Relaxed surfaces of Sr3AgAsTe2 (P63/mmc)

Miller indices refer to the conventional cell with roughly a = 4.6 Å, c = 23.9 Å. A slab's termination, or an adsorbate's site, needn't be the most stable one. Unless it was free, the lattice is the bulk crystal's, which may come from another functional.

A (1 1 -2 12) slab (14 Ag, 14 As, 42 Sr and 28 Te atoms), relaxed in r2SCAN+rVV10:
98
Lattice="7.9707 0 0 0 36.5333 0 0 0 24.5324" pbc="T T F"
Te 5.009 16.222 7.55
Te 2.962 34.488 7.55
Te 2.553 10.128 7.581
Te 5.418 28.395 7.581
Sr 3.648 13.238 7.759
Sr 4.322 31.505 7.759
Sr 1.696 0.903 7.895
As 0.224 4.039 7.911
Sr 6.274 19.17 7.895
As 7.747 22.306 7.911
Sr 1.267 7.029 7.995
Sr 6.704 25.296 7.995
Ag 2.693 3.796 8.288
Ag 5.278 22.062 8.288
Te 1.067 14.422 9.127
Te 6.904 32.689 9.127
Ag 6.927 2.175 9.238
Te 6.617 8.288 9.241
Sr 7.95 11.289 9.166
Ag 1.043 20.441 9.238
Te 1.354 26.554 9.241
Sr 0.02 29.556 9.166
Sr 2.505 17.381 9.28
Sr 5.466 35.647 9.28
As 4.3 2.174 9.413
Sr 5.608 5.166 9.405
As 3.671 20.441 9.413
Sr 2.362 23.433 9.405
Te 5.181 12.634 10.526
Sr 6.395 15.702 10.528
Te 2.79 30.901 10.526
Sr 1.576 33.969 10.528
Sr 3.931 9.571 10.553
Sr 4.04 27.838 10.553
As 0.228 0.419 10.758
Te 2.797 6.503 10.819
As 7.743 18.686 10.758
Te 5.174 24.769 10.819
Ag 2.861 0.507 10.912
Ag 5.11 18.774 10.912
Sr 1.407 3.53 11.075
Sr 6.564 21.797 11.075
Te 1.267 10.84 12.091
Sr 2.439 13.895 12.114
Te 6.704 29.107 12.091
Sr 5.531 32.162 12.114
Sr 0 7.833 12.266
Ag 1.072 16.966 12.266
As 3.738 16.966 12.266
Sr 0 26.099 12.266
As 4.232 35.233 12.266
Ag 6.899 35.233 12.266
Sr 5.531 1.77 12.419
Te 6.704 4.825 12.441
Sr 2.439 20.037 12.419
Te 1.267 23.092 12.441
Sr 6.564 12.135 13.458
Sr 1.407 30.402 13.458
Ag 5.11 15.158 13.621
Ag 2.861 33.425 13.621
Te 5.174 9.163 13.714
Te 2.797 27.429 13.714
As 7.743 15.246 13.775
As 0.228 33.513 13.775
Te 2.79 3.031 14.006
Sr 4.04 6.094 13.98
Sr 6.395 18.23 14.005
Te 5.181 21.298 14.006
Sr 3.931 24.361 13.98
Sr 1.576 36.496 14.005
Sr 2.362 10.499 15.127
As 3.671 13.491 15.12
Sr 5.608 28.766 15.127
As 4.3 31.758 15.12
Te 1.354 7.378 15.292
Ag 1.043 13.491 15.294
Sr 2.505 16.551 15.253
Te 6.617 25.644 15.292
Ag 6.927 31.757 15.294
Sr 5.466 34.818 15.253
Te 6.904 1.243 15.405
Sr 0.02 4.376 15.366
Te 1.067 19.51 15.405
Sr 7.95 22.643 15.366
Ag 5.278 11.87 16.244
Ag 2.693 30.136 16.244
Sr 6.704 8.636 16.537
Sr 1.267 26.903 16.537
As 7.747 11.626 16.621
Sr 6.274 14.762 16.638
As 0.224 29.893 16.621
Sr 1.696 33.029 16.638
Sr 4.322 2.427 16.773
Sr 3.648 20.694 16.773
Te 5.418 5.537 16.951
Te 5.009 17.71 16.982
Te 2.553 23.804 16.951
Te 2.962 35.977 16.982

A (10-12) slab (6 Ag, 6 As, 18 Sr and 12 Te atoms), relaxed in r2SCAN+rVV10 with the first 24 atoms held:
42
Lattice="4.6019 0 0 0 25.2158 0 0 0 30.4854" pbc="T T F"
Te 2.301 6.546 12.101
Ag 2.301 14.923 12.092
Sr 0 4.264 12.741
Te 0 22.88 13.343
As 2.301 1.895 13.352
As 0 14.503 13.352
Te 2.301 18.734 13.362
Sr 2.301 12.134 13.963
Ag 0 1.475 14.613
Te 0 9.852 14.603
Sr 2.301 7.569 15.243
Sr 0 20.177 15.243
Sr 2.301 24.322 15.223
Sr 2.301 16.032 15.262
Te 0 5.286 15.882
Ag 0 13.663 15.873
Sr 2.301 3.004 16.522
As 0 0.635 17.133
As 2.301 13.243 17.133
Te 0 17.474 17.143
Te 2.301 21.62 17.124
Sr 0 10.874 17.744
Ag 2.301 0.215 18.394
Te 2.301 8.592 18.384
Sr 2.301 18.436 8.171
Ag 0 16.028 8.542
Te 0 20.126 9.522
As 2.301 15.704 9.563
Sr 0 13.251 10.336
Te 2.301 11.043 10.689
Sr 0 8.807 11.556
Sr 0 17.3 11.579
Sr 2.301 21.493 11.585
Sr 0 6.331 18.929
Sr 2.301 18.861 18.9
Sr 0 23.053 18.906
Te 2.301 4.095 19.796
Sr 0 1.886 20.149
As 2.301 24.65 20.922
Te 0 20.228 20.963
Ag 0 24.326 21.943
Sr 2.301 21.917 22.314

A (10-14) slab (8 Ag, 8 As, 24 Sr and 16 Te atoms), relaxed in r2SCAN+rVV10:
56
Lattice="4.6019 0 0 0 28.7477 0 0 0 29.7383" pbc="T T F"
Te 0 16.483 7.615
Ag 2.301 10.991 9.038
Sr 0 13.698 8.959
Sr 2.301 17.431 9.533
Te 0 5.637 9.644
Te 0 0.886 9.745
Sr 2.301 3.211 9.805
Sr 2.301 7.89 9.88
As 0 10.503 9.852
Sr 2.301 27.177 10.008
As 0 24.932 10.212
Te 2.301 14.501 11.091
Ag 2.301 24.205 11.146
Sr 0 21.969 11.238
Te 0 18.696 11.832
Ag 0 9.041 12.097
Sr 2.301 11.462 12.25
Sr 0 5.824 13.017
Sr 0 1.092 13.093
Te 2.301 3.5 13.056
As 2.301 8.329 13.117
Sr 0 15.562 13.157
Te 2.301 27.543 13.325
As 2.301 22.632 13.378
Sr 0 25.226 13.375
Sr 2.301 19.504 14.173
Te 0 12.383 14.396
Ag 0 21.979 14.486
Ag 2.301 6.787 15.252
Te 2.301 16.383 15.342
Sr 0 9.262 15.566
Te 0 1.223 16.413
Sr 2.301 3.54 16.363
As 0 6.134 16.361
Sr 2.301 13.204 16.581
As 0 20.437 16.621
Sr 2.301 27.674 16.645
Sr 2.301 22.942 16.721
Te 0 25.266 16.682
Sr 0 17.304 17.488
Ag 2.301 19.725 17.642
Te 2.301 10.07 17.906
Sr 2.301 6.797 18.5
Ag 0 4.561 18.592
Te 0 14.265 18.648
As 2.301 3.834 19.526
Sr 0 1.589 19.731
As 2.301 18.263 19.886
Sr 0 20.876 19.858
Sr 0 25.555 19.933
Te 2.301 27.88 19.993
Te 2.301 23.129 20.095
Sr 0 11.335 20.206
Ag 0 17.775 20.7
Sr 2.301 15.068 20.779
Te 2.301 12.283 22.123

A (21-30) slab (14 Ag, 14 As, 42 Sr and 28 Te atoms), relaxed in r2SCAN+rVV10 with the first 42 atoms held:
98
Lattice="12.1754 0 0 0 23.9229 0 0 0 28.4547" pbc="T T F"
Sr 0 3.926 12.219
Sr 0 8.035 12.219
Te 0 13.925 12.219
Ag 0 17.942 12.219
Te 0 21.959 12.219
Sr 2.609 0 12.721
As 2.609 5.981 12.721
Sr 2.609 11.961 12.721
As 2.609 17.942 12.721
Te 5.218 1.964 13.223
Ag 5.218 5.981 13.223
Te 5.218 9.998 13.223
Sr 5.218 15.888 13.223
Sr 5.218 19.997 13.223
Sr 7.827 3.926 13.725
Sr 7.827 8.035 13.725
Te 7.827 13.925 13.725
Ag 7.827 17.942 13.725
Te 7.827 21.959 13.725
Sr 10.436 0 14.227
As 10.436 5.981 14.227
Sr 10.436 11.961 14.227
As 10.436 17.942 14.227
Te 0.87 1.964 14.729
Ag 0.87 5.981 14.729
Te 0.87 9.998 14.729
Sr 0.87 15.888 14.729
Sr 0.87 19.997 14.729
Sr 3.479 3.926 15.232
Sr 3.479 8.035 15.232
Te 3.479 13.925 15.232
Ag 3.479 17.942 15.232
Te 3.479 21.959 15.232
Sr 6.088 0 15.734
As 6.088 5.981 15.734
Sr 6.088 11.961 15.734
As 6.088 17.942 15.734
Te 8.697 1.964 16.236
Ag 8.697 5.981 16.236
Te 8.697 9.998 16.236
Sr 8.697 15.888 16.236
Sr 8.697 19.997 16.236
Ag 1.304 17.942 8.095
As 3.825 17.942 8.257
Sr 6.092 15.813 8.898
Sr 6.092 20.071 8.898
Te 8.739 13.858 9.093
Te 8.739 22.027 9.093
Ag 8.966 17.942 9.457
As 11.485 17.942 9.718
Sr 11.245 0.096 9.861
Sr 11.245 11.865 9.861
Te 1.686 2.022 10.156
Te 1.686 9.939 10.156
Sr 1.868 15.908 10.341
Sr 1.868 19.976 10.341
Te 4.352 13.85 10.694
Te 4.352 22.034 10.694
Ag 4.379 17.942 10.782
Sr 4.207 3.932 10.921
Sr 4.207 8.03 10.921
As 6.676 5.981 11.124
Sr 7.028 12.05 11.215
As 7.005 17.942 11.177
Sr 7.028 23.834 11.215
Sr 9.601 15.802 11.634
Sr 9.601 20.082 11.634
Te 9.518 2.02 11.685
Te 9.518 9.942 11.685
Ag 9.129 5.981 11.875
Ag 11.743 17.942 16.58
Sr 11.271 3.841 16.821
Sr 11.271 8.121 16.821
Te 11.354 13.981 16.77
Te 11.354 21.903 16.77
Sr 1.669 0.089 17.239
Sr 1.669 11.873 17.239
As 1.692 5.981 17.278
As 2.021 17.942 17.331
Sr 4.49 15.893 17.533
Sr 4.49 19.991 17.533
Ag 4.317 5.981 17.672
Te 4.344 1.889 17.761
Te 4.344 10.073 17.761
Sr 6.829 3.946 18.114
Sr 6.829 8.015 18.114
Te 7.011 13.984 18.299
Te 7.011 21.901 18.299
Sr 9.627 12.058 18.594
Sr 9.627 23.827 18.594
As 9.387 5.981 18.737
Ag 11.906 5.981 18.998
Te 12.133 1.896 19.361
Te 12.133 10.065 19.361
Sr 2.604 3.852 19.557
Sr 2.604 8.11 19.557
As 4.872 5.981 20.197
Ag 7.393 5.981 20.36
